Relaxed structures: Fm-3m CaO(100) on P-1 HfZrO4(110) [baddeleyite (110)]

7 cells of CaO(100) on 2 of HfZrO4(110), with [013] along [1-10]; the film is strained by −0.4% and −4.3% in the plane and +1.5% along its normal. The learned potential PET-MAD placed the film on the substrate, for up to three pairs of terminations. DFT then relaxed up to 6 Å on each side of the interface, with the rest of the substrate held and the rest of the film rigid, and the same atoms of each slab alone.

The interface (56 Ca, 20 Hf, 136 O and 20 Zr atoms), relaxed in r2SCAN+rVV10:
232
Lattice="0.8207 7.2366 0 -10.5893 0 0 0 0 50.4" pbc="T T F"
O -8.024 4.171 7.176
O -2.73 4.171 7.176
O -5.51 4.26 7.226
O -0.215 4.26 7.226
O -8.31 7.136 7.302
O -3.016 7.136 7.302
O -6.548 0.484 7.505
O -1.253 0.484 7.505
Zr -6.688 2.577 7.538
Zr -1.393 2.577 7.538
Hf -6.779 5.886 7.686
Hf -1.485 5.886 7.686
O -10.307 2.271 8.659
O -5.013 2.271 8.659
Hf -9.338 4.072 8.802
Hf -4.044 4.072 8.802
Zr -10.162 0.232 8.938
Zr -4.867 0.232 8.938
O -7.685 2.699 9.193
O -2.39 2.699 9.193
O -5.312 5.776 9.26
O -0.017 5.776 9.26
O -7.937 5.686 9.373
O -2.643 5.686 9.373
O -8.977 0.665 10.73
O -3.683 0.665 10.73
O -6.337 0.753 10.8
O -1.042 0.753 10.8
O -9.338 3.63 10.88
O -4.043 3.63 10.88
Zr -6.701 6.223 11.042
Zr -1.407 6.223 11.042
Hf -7.629 2.382 11.229
Hf -2.334 2.382 11.229
O -6.7 4.187 11.475
O -1.405 4.187 11.475
O -4.956 5.944 12.198
O 0.339 5.944 12.198
Hf -10.19 0.52 12.509
Hf -4.896 0.52 12.509
Zr -4.963 3.945 12.696
Zr 0.331 3.945 12.696
O -7.617 6.556 12.816
O -2.322 6.556 12.816
O -6.193 2.16 12.911
O -0.898 2.16 12.911
O -8.839 2.221 12.96
O -3.544 2.221 12.96
O -8.979 4.405 14.365
O -3.684 4.405 14.365
O -6.33 4.466 14.414
O -1.036 4.466 14.414
O -10.201 0.071 14.509
O -4.906 0.071 14.509
Zr -7.559 2.681 14.63
Zr -2.265 2.681 14.63
Hf -7.627 6.106 14.817
Hf -2.332 6.106 14.817
O -7.567 0.682 15.128
O -2.272 0.682 15.128
O -5.79 2.428 15.822
O -0.495 2.428 15.822
Hf -4.909 4.24 16.133
Hf 0.386 4.24 16.133
Zr -5.797 0.428 16.32
Zr -0.503 0.428 16.32
O -8.451 3.039 16.44
O -3.156 3.039 16.44
O -6.206 5.88 16.536
O -0.911 5.88 16.536
O -8.852 5.941 16.584
O -3.557 5.941 16.584
O -9.812 0.889 17.989
O -7.164 0.95 18.038
O -4.518 0.889 17.989
O -1.869 0.95 18.038
O -4.919 3.791 18.134
O 0.376 3.791 18.134
Zr -7.572 6.401 18.254
Zr -2.278 6.401 18.254
Hf -8.461 2.589 18.441
Hf -3.166 2.589 18.441
O -7.58 4.402 18.752
O -2.285 4.402 18.752
O -5.796 6.163 19.435
O -0.536 6.139 19.499
Hf -5.729 0.741 19.732
Hf -0.447 0.701 19.78
Zr -5.815 4.153 19.889
Zr -0.541 4.111 19.961
O -8.472 6.749 20.085
O -3.158 6.758 20.054
O -1.754 2.312 20.182
O -9.681 2.428 20.207
O -7.026 2.386 20.16
O -4.377 2.455 20.239
O -4.561 4.676 21.527
O -9.835 4.6 21.624
O -7.195 4.748 21.624
O -5.661 0.42 21.72
O -1.914 4.443 21.657
O -0.424 0.358 21.819
Zr -8.414 2.949 21.855
Zr -3.177 2.851 22.022
Hf -3.18 6.258 22.052
Hf -8.518 6.386 22.155
O -8.306 0.913 22.32
O -3.147 0.833 22.458
Hf -5.771 4.65 23.172
O -6.731 2.826 23.255
Zr -6.601 0.707 23.469
Hf -0.384 4.245 23.459
Zr -1.506 0.354 23.624
O -1.565 2.517 23.551
O -9.392 3.019 23.602
O -1.806 5.847 23.599
O -4.178 3.482 23.738
O -4.424 6.279 23.738
O -9.78 6.073 23.826
O -6.985 6.206 23.818
Ca -2.878 4.609 25.349
O -6.424 1.31 25.531
Ca -8.556 2.646 25.619
O -0.463 4.111 25.556
O -1.942 0.113 25.659
Ca -4.25 0.527 26.107
Ca -9.754 5.929 26.125
O -9.589 0.774 26.344
Ca -1.162 2.046 26.325
Ca -6.695 6.617 26.261
O -3.402 2.646 26.447
Ca -5.507 3.539 26.354
O -7.64 4.562 26.367
O -4.574 5.633 26.426
O -4.345 0.591 28.598
Ca -9.624 0.658 28.632
O -9.846 5.807 28.602
O -1.191 1.697 28.661
Ca -3.342 2.709 28.687
O -5.535 3.632 28.691
Ca -7.681 4.703 28.667
Ca -4.471 5.73 28.669
O -6.662 6.799 28.666
Ca -1.371 6.824 28.693
Ca -6.529 1.601 28.795
O -8.65 2.681 28.812
Ca -0.201 3.765 28.791
O -2.296 4.772 28.824
O -9.637 0.611 31.122
Ca -4.343 0.611 31.122
O -6.495 1.645 31.122
Ca -1.2 1.645 31.122
Ca -8.646 2.678 31.122
O -3.352 2.678 31.122
Ca -5.504 3.712 31.122
O -0.209 3.712 31.122
O -7.656 4.746 31.122
Ca -2.361 4.746 31.122
Ca -9.808 5.78 31.122
O -4.513 5.78 31.122
Ca -6.665 6.814 31.122
O -1.37 6.814 31.122
Ca -9.637 0.611 33.553
O -4.343 0.611 33.553
Ca -6.495 1.645 33.553
O -1.2 1.645 33.553
O -8.646 2.678 33.553
Ca -3.352 2.678 33.553
O -5.504 3.712 33.553
Ca -0.209 3.712 33.553
Ca -7.656 4.746 33.553
O -2.361 4.746 33.553
O -9.808 5.78 33.553
Ca -4.513 5.78 33.553
O -6.665 6.814 33.553
Ca -1.37 6.814 33.553
O -9.637 0.611 35.985
Ca -4.343 0.611 35.985
O -6.495 1.645 35.985
Ca -1.2 1.645 35.985
Ca -8.646 2.678 35.985
O -3.352 2.678 35.985
Ca -5.504 3.712 35.985
O -0.209 3.712 35.985
O -7.656 4.746 35.985
Ca -2.361 4.746 35.985
Ca -9.808 5.78 35.985
O -4.513 5.78 35.985
Ca -6.665 6.814 35.985
O -1.37 6.814 35.985
Ca -9.637 0.611 38.416
O -4.343 0.611 38.416
Ca -6.495 1.645 38.416
O -1.2 1.645 38.416
O -8.646 2.678 38.416
Ca -3.352 2.678 38.416
O -5.504 3.712 38.416
Ca -0.209 3.712 38.416
Ca -7.656 4.746 38.416
O -2.361 4.746 38.416
O -9.808 5.78 38.416
Ca -4.513 5.78 38.416
O -6.665 6.814 38.416
Ca -1.37 6.814 38.416
O -9.638 0.612 40.824
Ca -4.339 0.611 40.837
O -6.495 1.646 40.824
Ca -1.196 1.644 40.837
Ca -8.642 2.678 40.837
O -3.353 2.68 40.824
Ca -5.5 3.712 40.837
O -0.21 3.713 40.824
O -7.656 4.747 40.824
Ca -2.357 4.746 40.837
Ca -9.803 5.78 40.837
O -4.514 5.781 40.824
Ca -6.661 6.813 40.837
O -1.371 6.815 40.824
Ca -9.636 0.609 43.244
O -4.342 0.609 43.204
Ca -6.493 1.642 43.244
O -1.199 1.643 43.204
O -8.646 2.676 43.204
Ca -3.35 2.676 43.244
O -5.503 3.71 43.204
Ca -0.207 3.71 43.244
Ca -7.654 4.744 43.244
O -2.36 4.744 43.204
O -9.807 5.778 43.204
Ca -4.511 5.778 43.244
O -6.664 6.812 43.204
Ca -1.368 6.811 43.244

The strained slab of Fm-3m CaO(100) alone (56 Ca and 56 O atoms), relaxed in r2SCAN+rVV10:
112
Lattice="0.8207 7.2366 0 -10.5893 0 0 0 0 30.24" pbc="T T F"
O -9.636 0.606 6.685
Ca -4.34 0.606 6.659
O -6.493 1.64 6.685
Ca -1.198 1.64 6.659
Ca -8.645 2.674 6.66
O -3.35 2.674 6.685
Ca -5.502 3.707 6.658
O -0.208 3.708 6.685
O -7.654 4.741 6.685
Ca -2.359 4.741 6.659
Ca -9.806 5.775 6.659
O -4.511 5.775 6.685
Ca -6.663 6.809 6.658
O -1.369 6.809 6.685
O -4.341 0.606 9.044
O -1.198 1.64 9.044
O -8.645 2.674 9.044
O -5.502 3.708 9.044
O -2.359 4.742 9.044
O -9.806 5.775 9.044
O -6.663 6.809 9.044
Ca -9.636 0.606 9.055
Ca -6.493 1.64 9.055
Ca -3.35 2.674 9.055
Ca -0.207 3.708 9.055
Ca -7.654 4.742 9.055
Ca -4.512 5.775 9.055
Ca -1.369 6.809 9.055
O -9.636 0.607 11.471
Ca -4.341 0.607 11.471
O -6.493 1.641 11.471
Ca -1.199 1.641 11.471
Ca -8.645 2.675 11.471
O -3.35 2.675 11.471
Ca -5.502 3.708 11.471
O -0.208 3.708 11.471
O -7.654 4.742 11.471
Ca -2.36 4.742 11.471
Ca -9.806 5.776 11.471
O -4.511 5.776 11.471
Ca -6.663 6.81 11.471
O -1.369 6.81 11.471
Ca -9.636 0.607 13.902
O -4.341 0.607 13.902
Ca -6.493 1.641 13.902
O -1.199 1.641 13.902
O -8.645 2.675 13.902
Ca -3.35 2.675 13.902
O -5.502 3.708 13.902
Ca -0.208 3.708 13.902
Ca -7.654 4.742 13.902
O -2.36 4.742 13.902
O -9.806 5.776 13.902
Ca -4.511 5.776 13.902
O -6.663 6.81 13.902
Ca -1.369 6.81 13.902
O -9.636 0.607 16.334
Ca -4.341 0.607 16.334
O -6.493 1.641 16.334
Ca -1.199 1.641 16.334
Ca -8.645 2.675 16.334
O -3.35 2.675 16.334
Ca -5.502 3.708 16.334
O -0.208 3.708 16.334
O -7.654 4.742 16.334
Ca -2.36 4.742 16.334
Ca -9.806 5.776 16.334
O -4.511 5.776 16.334
Ca -6.663 6.81 16.334
O -1.369 6.81 16.334
Ca -9.636 0.607 18.765
O -4.341 0.607 18.765
Ca -6.493 1.641 18.765
O -1.199 1.641 18.765
O -8.645 2.675 18.765
Ca -3.35 2.675 18.765
O -5.502 3.708 18.765
Ca -0.208 3.708 18.765
Ca -7.654 4.742 18.765
O -2.36 4.742 18.765
O -9.806 5.776 18.765
Ca -4.511 5.776 18.765
O -6.663 6.81 18.765
Ca -1.369 6.81 18.765
O -9.637 0.608 21.173
Ca -4.337 0.607 21.186
O -6.494 1.642 21.173
Ca -1.194 1.641 21.186
Ca -8.641 2.674 21.186
O -3.351 2.676 21.173
Ca -5.498 3.708 21.186
O -0.208 3.71 21.173
O -7.655 4.744 21.173
Ca -2.355 4.742 21.186
Ca -9.802 5.776 21.186
O -4.512 5.777 21.173
Ca -6.659 6.81 21.186
O -1.369 6.811 21.173
Ca -9.634 0.605 23.593
O -4.34 0.605 23.553
Ca -6.491 1.639 23.593
O -1.198 1.639 23.553
O -8.644 2.673 23.553
Ca -3.349 2.672 23.593
O -5.501 3.707 23.553
Ca -0.206 3.706 23.593
Ca -7.652 4.74 23.593
O -2.359 4.74 23.553
O -9.805 5.774 23.553
Ca -4.51 5.774 23.593
O -6.663 6.808 23.553
Ca -1.367 6.808 23.593
